Relaxed crystal structures

Fe4O5 (C2/m), relaxed in r2SCAN+U:
{"group": "C2/m", "cell": {"a": 21.358, "b": 3.087, "c": 5.968, "beta": 97.77}, "sites": [["Fe", "4i", 0.0512, 0, 0.2776], ["Fe", "4i", 0.5925, 0, 0.7994], ["Fe", "4i", 0.1981, 0, 0.1079], ["Fe", "4i", 0.1963, 0, 0.5889], ["O", "4i", 0.4999, 0, 0.255], ["O", "4i", 0.0949, 0, 0.025], ["O", "4i", 0.0988, 0, 0.5678], ["O", "4i", 0.7079, 0, 0.3392], ["O", "4i", 0.6879, 0, 0.8546]]}
